Relaxed structures from a DFT study of Th at the Σ5 (001) twist grain boundary in fcc Ir

They can include metastable forms and reference structures, such as a clean host or a free molecule. Learned potentials proposed many of the starting structures, and made any amorphous part.

A periodic cell (Ir139Th), relaxed in r2SCAN with the first 20 atoms held:
140
Lattice="6.0794 6.0794 0 -6.0794 6.0794 0 -1.2228 -2.4329 27.4378" pbc="T T T"
Ir -0.001 0.001 0.864
Ir -0.001 6.08 0.864
Ir -1.23 2.445 1.172
Ir 1.23 3.635 1.172
Ir -2.444 4.85 1.172
Ir 3.635 4.849 1.172
Ir -3.634 7.31 1.171
Ir 2.445 7.31 1.171
Ir -1.23 8.524 1.172
Ir 1.23 9.714 1.172
Ir -1.815 -0.624 26.271
Ir -0.621 1.839 26.271
Ir -3.026 3.052 26.274
Ir 3.053 3.052 26.274
Ir -5.492 4.243 26.271
Ir 0.587 4.243 26.271
Ir -1.815 5.455 26.271
Ir -0.621 7.919 26.271
Ir -4.259 6.686 26.572
Ir 1.82 6.686 26.572
Ir 0.606 1.809 2.989
Ir -3.04 3.04 3.028
Ir 3.04 3.04 3.029
Ir -0.603 4.268 2.991
Ir -4.266 5.474 2.991
Ir 1.811 5.474 2.991
Ir -1.808 6.686 2.99
Ir 4.268 6.685 2.991
Ir 0.605 7.89 2.99
Ir -0.604 10.349 2.99
Ir 0.001 0.001 4.917
Ir -1.202 2.432 4.92
Ir 1.206 3.645 4.922
Ir -2.431 4.876 4.919
Ir 3.645 4.875 4.921
Ir 0.001 6.079 4.916
Ir -3.642 7.285 4.921
Ir 2.433 7.284 4.92
Ir -1.205 8.515 4.921
Ir 1.205 9.727 4.92
Ir 0.626 1.823 6.834
Ir -3.039 3.04 6.82
Ir 3.041 3.04 6.838
Ir -0.62 4.258 6.833
Ir -4.258 5.458 6.833
Ir 1.823 5.456 6.835
Ir -1.821 6.703 6.835
Ir 4.26 6.7 6.832
Ir 0.623 7.901 6.832
Ir -0.623 10.336 6.835
Ir 0.001 0 8.745
Ir -1.206 2.433 8.741
Ir -2.431 4.871 8.742
Ir 0.001 6.08 8.744
Ir 2.434 7.288 8.741
Ir 1.21 9.726 8.741
Ir 1.209 3.645 8.757
Ir 3.647 4.872 8.758
Ir -3.644 7.287 8.757
Ir -1.206 8.514 8.757
Ir -1.806 0.649 10.649
Ir -0.647 4.274 10.65
Ir -4.27 5.43 10.649
Ir 0.588 1.807 10.68
Ir -3.038 3.039 10.654
Ir 3.041 3.039 10.681
Ir 1.809 5.493 10.678
Ir -1.806 6.666 10.678
Ir 0.651 7.886 10.65
Ir -0.584 10.353 10.68
Ir 1.172 3.674 12.45
Ir 3.674 4.907 12.449
Ir -1.168 8.487 12.45
Ir -1.226 2.449 12.536
Ir -4.847 3.63 12.537
Ir -2.448 4.849 12.537
Ir -3.67 7.25 12.451
Ir 2.454 7.309 12.538
Ir 0.003 -0.003 12.868
Ir 0.004 6.079 12.87
Ir -3.046 3.041 14.583
Th 3.035 3.041 14.569
Ir -0.57 1.869 14.903
Ir -5.522 4.21 14.901
Ir 0.499 4.311 14.879
Ir -1.873 5.521 14.896
Ir 4.308 5.573 14.876
Ir -4.319 6.587 14.877
Ir 1.861 6.638 14.894
Ir -0.512 7.848 14.88
Ir -2.429 1.231 16.748
Ir -1.241 3.657 16.744
Ir -3.664 4.847 16.749
Ir 1.232 8.5 16.748
Ir -0.004 0.002 16.789
Ir 1.199 2.429 16.796
Ir 2.42 4.878 16.799
Ir -0.005 6.081 16.789
Ir -2.434 7.28 16.8
Ir -1.208 9.729 16.794
Ir -1.843 -0.605 18.686
Ir -0.64 1.819 18.707
Ir -3.046 3.039 18.691
Ir 3.034 3.039 18.683
Ir 0.601 4.243 18.689
Ir -5.448 4.259 18.708
Ir -1.826 5.444 18.707
Ir -4.246 6.685 18.694
Ir 1.815 6.714 18.714
Ir -0.61 7.915 18.688
Ir -0.003 -0.008 20.61
Ir -2.43 1.224 20.61
Ir -4.875 2.422 20.61
Ir 1.205 2.42 20.606
Ir -1.221 3.655 20.604
Ir -3.652 4.864 20.61
Ir 2.425 4.864 20.606
Ir -0.003 6.071 20.613
Ir -2.428 7.304 20.606
Ir -1.222 9.737 20.599
Ir -1.827 -0.598 22.522
Ir -0.614 1.814 22.522
Ir -3.055 3.043 22.524
Ir 3.025 3.042 22.513
Ir 0.615 4.249 22.522
Ir -5.465 4.251 22.522
Ir -1.827 5.483 22.521
Ir -4.258 6.687 22.526
Ir 1.821 6.686 22.526
Ir -0.614 7.895 22.522
Ir 1.215 2.422 24.45
Ir -1.22 3.648 24.411
Ir 2.429 4.874 24.448
Ir -1.221 9.725 24.409
Ir 0.009 0.002 24.46
Ir -2.449 1.214 24.453
Ir -4.864 2.419 24.453
Ir -3.653 4.874 24.451
Ir 0.009 6.081 24.46
Ir -2.451 7.294 24.452

A periodic cell (Ir139Th), relaxed in r2SCAN with the first 20 atoms held:
140
Lattice="6.0794 6.0794 0 -6.0794 6.0794 0 -1.2228 -2.4329 27.4378" pbc="T T T"
Ir -0.001 0.001 0.864
Ir -0.001 6.08 0.864
Ir -1.23 2.445 1.172
Ir 1.23 3.635 1.172
Ir -2.444 4.85 1.172
Ir 3.635 4.849 1.172
Ir -3.634 7.31 1.171
Ir 2.445 7.31 1.171
Ir -1.23 8.524 1.172
Ir 1.23 9.714 1.172
Ir -1.815 -0.624 26.271
Ir -0.621 1.839 26.271
Ir -3.026 3.052 26.274
Ir 3.053 3.052 26.274
Ir -5.492 4.243 26.271
Ir 0.587 4.243 26.271
Ir -1.815 5.455 26.271
Ir -0.621 7.919 26.271
Ir -4.259 6.686 26.572
Ir 1.82 6.686 26.572
Ir 0.605 1.81 2.991
Ir -3.04 3.04 3.026
Ir 3.04 3.041 3.026
Ir -0.606 4.27 2.99
Ir -4.268 5.474 2.992
Ir 1.812 5.473 2.991
Ir -1.81 6.687 2.991
Ir 4.27 6.685 2.992
Ir 0.607 7.889 2.99
Ir -0.604 10.349 2.992
Ir 0.001 0 4.925
Ir -1.202 2.435 4.92
Ir 1.204 3.644 4.92
Ir -2.434 4.876 4.92
Ir 3.646 4.877 4.92
Ir 0.001 6.08 4.915
Ir -3.644 7.283 4.92
Ir 2.437 7.284 4.92
Ir -1.203 8.516 4.92
Ir 1.204 9.725 4.921
Ir 0.626 1.822 6.836
Ir -3.039 3.04 6.838
Ir 3.041 3.04 6.838
Ir -0.622 4.258 6.832
Ir -4.257 5.455 6.835
Ir 1.822 5.457 6.83
Ir -1.821 6.702 6.83
Ir 4.259 6.705 6.835
Ir 0.625 7.901 6.831
Ir -0.624 10.338 6.836
Ir 1.219 3.676 8.734
Ir -2.404 4.862 8.735
Ir 0.001 6.079 8.743
Ir 2.405 7.297 8.735
Ir -1.216 8.483 8.734
Ir 0.001 0.001 8.752
Ir -1.2 2.435 8.753
Ir 3.645 4.878 8.753
Ir -3.644 7.281 8.752
Ir 1.202 9.725 8.753
Ir -1.835 0.61 10.642
Ir 0.612 1.837 10.644
Ir -4.243 5.47 10.642
Ir -0.611 10.324 10.643
Ir -3.037 3.039 10.655
Ir 3.042 3.039 10.654
Ir -0.615 4.276 10.694
Ir 1.805 5.465 10.692
Ir -1.804 6.695 10.693
Ir 0.616 7.885 10.693
Ir 1.173 3.602 12.542
Ir -2.481 4.909 12.542
Ir 2.485 7.251 12.544
Ir -1.167 8.559 12.542
Ir -1.268 2.536 12.563
Ir -4.807 3.545 12.56
Ir 3.545 4.807 12.561
Ir -3.542 7.351 12.564
Th 0.001 -0.001 12.871
Ir 0.004 6.078 12.86
Ir -3.047 3.04 14.574
Ir 3.032 3.04 14.573
Ir 0.583 4.269 14.905
Ir -1.816 5.489 14.902
Ir 1.801 6.671 14.9
Ir -0.601 7.888 14.907
Ir -0.643 1.867 14.994
Ir -5.452 4.21 14.991
Ir 4.205 5.447 14.988
Ir -4.219 6.712 14.989
Ir -0.005 0 16.761
Ir -2.46 1.226 16.764
Ir 1.227 2.451 16.761
Ir -1.24 3.69 16.787
Ir -3.635 4.85 16.765
Ir 2.382 4.849 16.792
Ir -0.006 6.081 16.788
Ir -2.397 7.309 16.793
Ir 1.229 8.468 16.79
Ir -1.239 9.706 16.758
Ir -1.837 -0.606 18.684
Ir -0.611 1.831 18.683
Ir -3.046 3.038 18.69
Ir 3.033 3.039 18.689
Ir -5.479 4.247 18.683
Ir 0.601 4.249 18.699
Ir -1.836 5.473 18.7
Ir -4.255 6.685 18.69
Ir 1.824 6.686 18.706
Ir -0.612 7.909 18.7
Ir -0.004 -0.008 20.61
Ir -2.429 1.223 20.606
Ir -4.875 2.424 20.61
Ir 1.203 2.421 20.607
Ir -1.222 3.654 20.603
Ir -3.654 4.864 20.606
Ir 2.428 4.863 20.609
Ir -0.004 6.071 20.628
Ir -2.433 7.305 20.609
Ir -1.221 9.736 20.6
Ir -1.826 -0.597 22.521
Ir -0.615 1.812 22.52
Ir -3.056 3.043 22.522
Ir 3.024 3.042 22.521
Ir -5.466 4.253 22.52
Ir 0.617 4.251 22.523
Ir -1.828 5.48 22.523
Ir -4.26 6.687 22.525
Ir 1.821 6.69 22.527
Ir -0.618 7.893 22.523
Ir -1.22 3.645 24.41
Ir -3.652 4.874 24.45
Ir 2.428 4.875 24.45
Ir -1.222 9.726 24.41
Ir 0.009 0.002 24.456
Ir -2.45 1.215 24.454
Ir -4.866 2.422 24.451
Ir 1.215 2.421 24.451
Ir 0.009 6.081 24.457
Ir -2.451 7.293 24.454

A periodic cell (Ir139Th), relaxed in r2SCAN with the first 20 atoms held:
140
Lattice="6.0794 6.0794 0 -6.0794 6.0794 0 -1.2228 -2.4329 27.4378" pbc="T T T"
Ir -0.001 0.001 0.864
Ir -0.001 6.08 0.864
Ir -1.23 2.445 1.172
Ir 1.23 3.635 1.172
Ir -2.444 4.85 1.172
Ir 3.635 4.849 1.172
Ir -3.634 7.31 1.171
Ir 2.445 7.31 1.171
Ir -1.23 8.524 1.172
Ir 1.23 9.714 1.172
Ir -1.815 -0.624 26.271
Ir -0.621 1.839 26.271
Ir -3.026 3.052 26.274
Ir 3.053 3.052 26.274
Ir -5.492 4.243 26.271
Ir 0.587 4.243 26.271
Ir -1.815 5.455 26.271
Ir -0.621 7.919 26.271
Ir -4.259 6.686 26.572
Ir 1.82 6.686 26.572
Ir 0.607 1.817 2.99
Ir 3.043 3.048 3.03
Ir -3.038 3.051 3.03
Ir -0.6 4.278 2.991
Ir -4.265 5.482 2.986
Ir 1.813 5.483 2.984
Ir -1.805 6.694 2.991
Ir 4.27 6.695 2.992
Ir 0.61 7.9 2.994
Ir -0.603 10.359 2.992
Ir 0.006 0.018 4.923
Ir -1.198 2.451 4.916
Ir 1.211 3.662 4.919
Ir -2.427 4.895 4.921
Ir 3.652 4.894 4.919
Ir 0.006 6.097 4.922
Ir -3.638 7.304 4.919
Ir 2.44 7.303 4.924
Ir -1.2 8.533 4.92
Ir 1.21 9.741 4.921
Ir 0.632 1.844 6.836
Ir -3.034 3.072 6.836
Ir 3.05 3.07 6.835
Ir -0.603 4.286 6.835
Ir -4.252 5.485 6.832
Ir 1.832 5.482 6.837
Ir -1.814 6.73 6.834
Ir 4.26 6.725 6.835
Ir 0.629 7.924 6.833
Ir -0.615 10.365 6.835
Ir 0.02 0.064 8.733
Ir -1.189 2.463 8.745
Ir 1.196 3.692 8.74
Ir -2.431 4.878 8.72
Ir 2.473 7.31 8.737
Ir 1.213 9.761 8.75
Ir 3.657 4.904 8.769
Ir 0 6.122 8.75
Ir -3.626 7.331 8.75
Ir -1.195 8.55 8.765
Ir -3.003 3.1 10.64
Ir 3.037 3.074 10.641
Ir 0.643 7.945 10.624
Ir -1.823 0.659 10.697
Ir 0.605 1.842 10.683
Ir -0.576 4.299 10.701
Ir -4.231 5.517 10.656
Ir 1.799 5.515 10.686
Ir -1.795 6.706 10.66
Ir -0.584 10.427 10.658
Ir -1.221 2.474 12.55
Ir 1.269 3.606 12.546
Ir -4.701 3.77 12.539
Ir -2.366 4.931 12.529
Ir 3.551 4.999 12.535
Ir -3.727 7.293 12.532
Ir 2.398 7.419 12.546
Th -1.153 8.624 12.791
Ir -0.068 -0.03 12.876
Ir 0.074 5.98 12.861
Ir -3.043 3.017 14.604
Ir 2.919 3.014 14.764
Ir -0.628 1.76 14.897
Ir -5.49 4.205 14.921
Ir 0.561 4.229 14.909
Ir 4.263 5.417 14.906
Ir -1.818 5.465 14.921
Ir -4.299 6.626 14.899
Ir 1.796 6.633 14.883
Ir -0.589 7.797 15.138
Ir -2.444 1.182 16.744
Ir -1.249 3.596 16.739
Ir -0.019 -0.044 16.781
Ir 1.178 2.374 16.768
Ir -3.647 4.822 16.755
Ir 2.414 4.818 16.757
Ir 0.013 5.975 16.845
Ir -2.504 7.247 16.792
Ir 1.278 8.485 16.783
Ir -1.253 9.702 16.775
Ir -1.853 -0.634 18.69
Ir -0.622 1.794 18.691
Ir -3.042 3.005 18.691
Ir 3.017 3 18.692
Ir -5.487 4.211 18.68
Ir 0.596 4.2 18.701
Ir -1.849 5.439 18.694
Ir -4.277 6.642 18.708
Ir 1.828 6.655 18.7
Ir -0.616 7.876 18.684
Ir -0.016 -0.036 20.615
Ir -2.439 1.202 20.613
Ir -4.882 2.4 20.606
Ir 1.198 2.391 20.613
Ir -1.223 3.625 20.607
Ir -3.658 4.836 20.608
Ir 2.42 4.835 20.609
Ir -0.009 6.045 20.611
Ir -2.436 7.276 20.605
Ir -1.229 9.709 20.597
Ir -1.833 -0.615 22.52
Ir -0.618 1.795 22.526
Ir -3.06 3.026 22.517
Ir 3.021 3.021 22.515
Ir -5.471 4.232 22.521
Ir 0.613 4.234 22.524
Ir -1.829 5.463 22.522
Ir -4.262 6.664 22.529
Ir 1.815 6.672 22.527
Ir -0.62 7.875 22.52
Ir -1.223 3.636 24.411
Ir -3.653 4.863 24.448
Ir 2.425 4.864 24.45
Ir -1.224 9.717 24.409
Ir 0.006 -0.008 24.455
Ir -2.453 1.204 24.455
Ir -4.867 2.412 24.452
Ir 1.214 2.411 24.452
Ir 0.006 6.072 24.453
Ir -2.452 7.286 24.453

A periodic cell (Ir139Th), relaxed in r2SCAN with the first 20 atoms held:
140
Lattice="6.0794 6.0794 0 -6.0794 6.0794 0 -1.2228 -2.4329 27.4378" pbc="T T T"
Ir -0.001 0.001 0.864
Ir -0.001 6.08 0.864
Ir -1.23 2.445 1.172
Ir 1.23 3.635 1.172
Ir -2.444 4.85 1.172
Ir 3.635 4.849 1.172
Ir -3.634 7.31 1.171
Ir 2.445 7.31 1.171
Ir -1.23 8.524 1.172
Ir 1.23 9.714 1.172
Ir -1.815 -0.624 26.271
Ir -0.621 1.839 26.271
Ir -3.026 3.052 26.274
Ir 3.053 3.052 26.274
Ir -5.492 4.243 26.271
Ir 0.587 4.243 26.271
Ir -1.815 5.455 26.271
Ir -0.621 7.919 26.271
Ir -4.259 6.686 26.572
Ir 1.82 6.686 26.572
Ir 0.597 1.811 2.983
Ir -3.05 3.042 3.03
Ir 3.032 3.043 3.03
Ir -0.614 4.269 2.989
Ir -4.276 5.478 2.991
Ir 1.802 5.476 2.992
Ir -1.817 6.687 2.991
Ir 4.259 6.689 2.994
Ir 0.597 7.891 2.985
Ir -0.612 10.354 2.991
Ir -0.017 0.006 4.923
Ir -1.222 2.439 4.924
Ir 1.186 3.651 4.92
Ir -2.451 4.881 4.916
Ir 3.627 4.879 4.92
Ir -0.016 6.084 4.922
Ir -3.66 7.289 4.918
Ir 2.42 7.289 4.92
Ir -1.224 8.519 4.919
Ir 1.186 9.732 4.921
Ir 0.599 1.831 6.837
Ir -3.071 3.046 6.836
Ir 3.01 3.049 6.834
Ir -0.645 4.26 6.835
Ir -4.286 5.474 6.834
Ir 1.794 5.464 6.834
Ir -1.841 6.711 6.835
Ir 4.236 6.707 6.834
Ir 0.596 7.906 6.831
Ir -0.65 10.344 6.835
Ir -0.041 -0.001 8.749
Ir -1.23 2.472 8.737
Ir -2.463 4.89 8.744
Ir -0.063 6.098 8.733
Ir -3.691 7.274 8.739
Ir 2.399 7.29 8.75
Ir 1.202 9.727 8.72
Ir 1.177 3.656 8.769
Ir 3.61 4.884 8.765
Ir -1.252 8.532 8.75
Ir -1.864 0.642 10.623
Ir 3.006 3.033 10.642
Ir -3.097 3.076 10.639
Ir 0.565 1.798 10.688
Ir -0.657 4.259 10.699
Ir -4.296 5.501 10.698
Ir 1.734 5.493 10.656
Ir -1.84 6.684 10.682
Ir 0.564 7.928 10.655
Ir -0.625 10.364 10.657
Ir -1.335 2.395 12.545
Ir 1.083 3.551 12.536
Ir -4.931 3.714 12.528
Ir -3.603 7.345 12.545
Ir 2.313 7.458 12.536
Ir -1.21 8.428 12.531
Ir -2.474 4.856 12.55
Th 3.539 4.925 12.789
Ir 0.1 0.068 12.867
Ir 0.033 6.004 12.879
Ir -3.02 3.039 14.602
Ir 3.058 2.926 14.762
Ir -0.565 1.801 14.893
Ir -5.473 4.265 14.921
Ir 0.656 4.263 14.91
Ir -1.766 5.461 14.893
Ir -4.237 6.647 14.908
Ir 1.864 6.671 14.912
Ir -0.555 7.865 14.903
Ir 4.356 5.495 15.138
Ir -1.193 3.641 16.739
Ir -3.605 4.836 16.743
Ir 0.102 0.015 16.845
Ir -2.417 1.277 16.783
Ir 1.26 2.42 16.756
Ir 2.449 4.835 16.781
Ir 0.039 6.066 16.783
Ir -2.382 7.257 16.771
Ir 1.252 8.514 16.753
Ir -1.174 9.66 16.791
Ir -1.805 -0.611 18.685
Ir -0.582 1.831 18.69
Ir -3.014 3.042 18.691
Ir 3.071 3.023 18.691
Ir -5.443 4.236 18.695
Ir 0.628 4.232 18.689
Ir -1.804 5.462 18.691
Ir -4.206 6.677 18.708
Ir 1.862 6.676 18.69
Ir -0.569 7.884 18.702
Ir 0.023 -0.014 20.611
Ir -2.409 1.217 20.606
Ir -4.848 2.416 20.609
Ir 1.232 2.416 20.609
Ir -1.2 3.646 20.607
Ir -3.623 4.862 20.614
Ir 2.452 4.855 20.604
Ir 0.023 6.059 20.615
Ir -2.399 7.297 20.614
Ir -1.195 9.728 20.598
Ir -1.809 -0.603 22.519
Ir -0.6 1.807 22.523
Ir -3.038 3.038 22.517
Ir 3.044 3.038 22.514
Ir -5.446 4.248 22.523
Ir 0.633 4.244 22.521
Ir -1.807 5.479 22.526
Ir -4.243 6.685 22.529
Ir 1.839 6.68 22.526
Ir -0.592 7.89 22.526
Ir -1.212 3.644 24.411
Ir 2.436 4.871 24.448
Ir -1.214 9.724 24.41
Ir 0.018 -0.001 24.455
Ir -2.441 1.212 24.453
Ir -4.856 2.418 24.451
Ir 1.224 2.418 24.452
Ir -3.643 4.872 24.451
Ir 0.019 6.079 24.456
Ir -2.441 7.293 24.453

A periodic cell (Ir139Th), relaxed in r2SCAN with the first 20 atoms held:
140
Lattice="6.0794 6.0794 0 -6.0794 6.0794 0 -1.2228 -2.4329 27.4378" pbc="T T T"
Ir -0.001 0.001 0.864
Ir -0.001 6.08 0.864
Ir -1.23 2.445 1.172
Ir 1.23 3.635 1.172
Ir -2.444 4.85 1.172
Ir 3.635 4.849 1.172
Ir -3.634 7.31 1.171
Ir 2.445 7.31 1.171
Ir -1.23 8.524 1.172
Ir 1.23 9.714 1.172
Ir -1.815 -0.624 26.271
Ir -0.621 1.839 26.271
Ir -3.026 3.052 26.274
Ir 3.053 3.052 26.274
Ir -5.492 4.243 26.271
Ir 0.587 4.243 26.271
Ir -1.815 5.455 26.271
Ir -0.621 7.919 26.271
Ir -4.259 6.686 26.572
Ir 1.82 6.686 26.572
Ir 0.604 1.818 2.99
Ir -3.042 3.049 3.03
Ir 3.038 3.048 3.031
Ir -0.606 4.28 2.99
Ir -4.27 5.482 2.992
Ir 1.809 5.483 2.99
Ir -1.813 6.694 2.991
Ir 4.268 6.694 2.991
Ir 0.604 7.9 2.989
Ir -0.607 10.36 2.988
Ir -0.003 0.022 4.924
Ir -1.205 2.46 4.916
Ir 1.202 3.664 4.92
Ir -2.441 4.894 4.92
Ir 3.645 4.893 4.917
Ir -0.005 6.097 4.922
Ir -3.648 7.303 4.924
Ir 2.432 7.303 4.917
Ir -1.209 8.531 4.919
Ir 1.198 9.745 4.922
Ir 0.617 1.85 6.836
Ir -3.052 3.068 6.833
Ir 3.034 3.068 6.838
Ir -0.628 4.286 6.834
Ir -4.265 5.483 6.838
Ir 1.821 5.488 6.827
Ir -1.827 6.725 6.836
Ir 4.252 6.736 6.827
Ir 0.615 7.924 6.828
Ir -0.629 10.367 6.833
Ir -0.015 0.04 8.743
Ir -1.231 2.477 8.739
Ir 1.197 3.682 8.747
Ir 3.64 4.921 8.739
Ir 0.003 6.114 8.743
Ir 2.423 7.324 8.749
Ir -1.205 8.543 8.75
Ir -2.442 4.91 8.759
Ir -3.651 7.321 8.757
Ir 1.193 9.754 8.752
Ir 0.542 1.872 10.65
Ir 3.057 3.15 10.598
Ir -1.859 0.667 10.67
Ir -3.054 3.086 10.662
Ir -0.599 4.299 10.688
Ir -4.288 5.5 10.662
Ir 1.796 5.526 10.697
Ir -1.755 6.71 10.658
Ir 0.603 7.934 10.699
Ir -0.617 10.386 10.684
Ir -3.619 7.403 12.302
Ir -1.25 2.497 12.541
Ir -4.854 3.706 12.532
Ir 1.228 3.656 12.519
Ir -2.446 4.916 12.522
Ir 3.607 4.893 12.53
Ir 2.424 7.359 12.548
Ir -1.233 8.566 12.552
Ir -0.114 0.028 12.681
Ir 0.004 6.104 12.84
Ir -3.117 3.066 14.565
Ir 3.103 3.139 14.572
Th -4.197 6.575 14.647
Ir -0.698 1.823 14.912
Ir -5.569 4.117 14.909
Ir 0.667 4.183 14.914
Ir -1.665 5.349 14.9
Ir 4.304 5.511 14.893
Ir 1.808 6.645 14.886
Ir -0.654 7.78 14.898
Ir 2.453 4.822 16.742
Ir 1.215 8.456 16.743
Ir -0.008 -0.036 16.8
Ir -2.44 1.191 16.76
Ir 1.239 2.408 16.782
Ir -1.197 3.602 16.783
Ir -3.633 4.773 16.788
Ir 0.031 6.019 16.803
Ir -2.403 7.248 16.819
Ir -1.247 9.682 16.75
Ir -0.592 1.784 18.692
Ir -3.028 2.972 18.702
Ir 3.033 2.998 18.685
Ir -5.466 4.213 18.672
Ir 0.606 4.24 18.721
Ir -1.833 5.439 18.694
Ir 4.231 5.427 18.701
Ir -4.242 6.647 18.684
Ir 1.844 6.652 18.703
Ir -0.572 7.883 18.702
Ir 0.006 -0.04 20.615
Ir -2.422 1.2 20.606
Ir -4.873 2.399 20.607
Ir 1.212 2.395 20.607
Ir -1.215 3.624 20.603
Ir -3.645 4.834 20.608
Ir 2.445 4.835 20.608
Ir 0.003 6.039 20.613
Ir -2.426 7.28 20.607
Ir -1.211 9.709 20.597
Ir -1.819 -0.615 22.525
Ir -0.609 1.793 22.524
Ir -3.051 3.025 22.516
Ir 3.03 3.024 22.516
Ir -5.458 4.231 22.523
Ir 0.623 4.231 22.521
Ir -1.821 5.466 22.522
Ir -4.255 6.668 22.526
Ir 1.826 6.67 22.53
Ir -0.611 7.873 22.52
Ir -1.219 3.637 24.414
Ir -3.649 4.863 24.448
Ir 2.431 4.865 24.448
Ir -1.219 9.717 24.415
Ir 0.011 -0.007 24.456
Ir -2.448 1.207 24.453
Ir -4.864 2.41 24.452
Ir 1.22 2.412 24.451
Ir 0.012 6.07 24.455
Ir -2.446 7.285 24.451

A periodic cell (Ir139Th), relaxed in r2SCAN with the first 20 atoms held:
140
Lattice="6.0794 6.0794 0 -6.0794 6.0794 0 -1.2228 -2.4329 27.4378" pbc="T T T"
Ir -0.001 0.001 0.864
Ir -0.001 6.08 0.864
Ir -1.23 2.445 1.172
Ir 1.23 3.635 1.172
Ir -2.444 4.85 1.172
Ir 3.635 4.849 1.172
Ir -3.634 7.31 1.171
Ir 2.445 7.31 1.171
Ir -1.23 8.524 1.172
Ir 1.23 9.714 1.172
Ir -1.815 -0.624 26.271
Ir -0.621 1.839 26.271
Ir -3.026 3.052 26.274
Ir 3.053 3.052 26.274
Ir -5.492 4.243 26.271
Ir 0.587 4.243 26.271
Ir -1.815 5.455 26.271
Ir -0.621 7.919 26.271
Ir -4.259 6.686 26.572
Ir 1.82 6.686 26.572
Ir 0.615 1.813 2.99
Ir -3.03 3.042 3.03
Ir 3.048 3.043 3.03
Ir -0.596 4.272 2.991
Ir -4.257 5.476 2.991
Ir 1.82 5.475 2.992
Ir -1.8 6.687 2.99
Ir 4.28 6.687 2.99
Ir 0.614 7.89 2.99
Ir -0.595 10.352 2.989
Ir 0.018 0.005 4.922
Ir -1.184 2.442 4.921
Ir 1.223 3.65 4.924
Ir -2.415 4.883 4.922
Ir 3.665 4.878 4.92
Ir 0.022 6.084 4.924
Ir -3.628 7.29 4.919
Ir 2.46 7.287 4.917
Ir -1.187 8.516 4.917
Ir 1.223 9.728 4.917
Ir 0.647 1.829 6.836
Ir 3.067 3.046 6.838
Ir -3.01 3.052 6.834
Ir -0.597 4.266 6.838
Ir -4.233 5.466 6.829
Ir 1.85 5.463 6.837
Ir -1.791 6.709 6.832
Ir 4.287 6.707 6.834
Ir 0.656 7.909 6.828
Ir -0.592 10.339 6.828
Ir 0.036 -0.003 8.743
Ir 3.682 4.884 8.747
Ir 0.041 6.096 8.743
Ir 2.477 7.312 8.739
Ir -1.159 8.52 8.74
Ir 1.245 9.737 8.75
Ir -1.169 2.443 8.76
Ir 1.242 3.651 8.757
Ir -2.403 4.888 8.753
Ir -3.616 7.286 8.75
Ir 3.151 3.023 10.598
Ir 1.872 5.538 10.649
Ir -1.781 0.601 10.686
Ir 0.632 1.758 10.66
Ir -2.994 3.054 10.661
Ir -0.579 4.29 10.664
Ir -4.224 5.479 10.699
Ir -1.774 6.698 10.685
Ir 0.666 7.939 10.671
Ir -0.553 10.365 10.699
Ir 1.326 3.621 12.305
Ir -1.164 2.447 12.521
Ir -4.798 3.661 12.546
Ir -2.376 4.853 12.532
Ir 3.654 4.853 12.519
Ir 2.499 7.332 12.541
Ir -1.184 8.554 12.531
Ir -3.587 7.316 12.556
Ir 0.03 6.194 12.681
Ir 0.029 -0.001 12.839
Ir 3.131 2.97 14.58
Ir -3.018 3.113 14.565
Th 0.49 4.194 14.649
Ir -0.738 1.662 14.904
Ir -5.52 4.261 14.893
Ir 4.181 5.406 14.91
Ir -1.964 5.57 14.902
Ir -4.387 6.724 14.891
Ir 1.817 6.773 14.905
Ir -0.577 7.854 14.901
Ir -3.706 4.864 16.744
Ir -1.263 9.699 16.737
Ir -0.065 -0.034 16.803
Ir -2.483 1.189 16.785
Ir 1.171 2.396 16.816
Ir -1.312 3.627 16.779
Ir 2.404 4.836 16.782
Ir -0.041 6.087 16.802
Ir -2.481 7.317 16.757
Ir 1.194 8.513 16.758
Ir -1.845 -0.608 18.72
Ir -0.647 1.827 18.69
Ir -3.111 3.02 18.702
Ir 2.991 3.039 18.687
Ir -5.509 4.231 18.697
Ir 0.565 4.236 18.675
Ir -1.87 5.463 18.674
Ir -4.278 6.647 18.71
Ir 1.781 6.666 18.697
Ir -0.658 7.924 18.701
Ir -0.035 -0.014 20.613
Ir -2.459 1.219 20.609
Ir -4.897 2.414 20.605
Ir 1.179 2.418 20.608
Ir -1.249 3.648 20.6
Ir -3.676 4.863 20.606
Ir 2.399 4.859 20.608
Ir -0.033 6.063 20.615
Ir -2.454 7.295 20.605
Ir -1.25 9.717 20.601
Ir -1.846 -0.603 22.521
Ir -0.632 1.809 22.522
Ir -3.072 3.039 22.516
Ir 3.007 3.038 22.516
Ir -5.481 4.245 22.525
Ir 0.597 4.248 22.521
Ir -1.847 5.476 22.523
Ir -4.279 6.684 22.522
Ir 1.799 6.682 22.527
Ir -0.632 7.887 22.524
Ir 1.205 2.418 24.448
Ir -1.23 3.644 24.41
Ir 2.419 4.869 24.449
Ir -1.23 9.721 24.409
Ir -0.003 -0.001 24.453
Ir -2.462 1.212 24.459
Ir -4.871 2.421 24.451
Ir -3.662 4.874 24.451
Ir 0 6.078 24.454
Ir -2.46 7.292 24.461
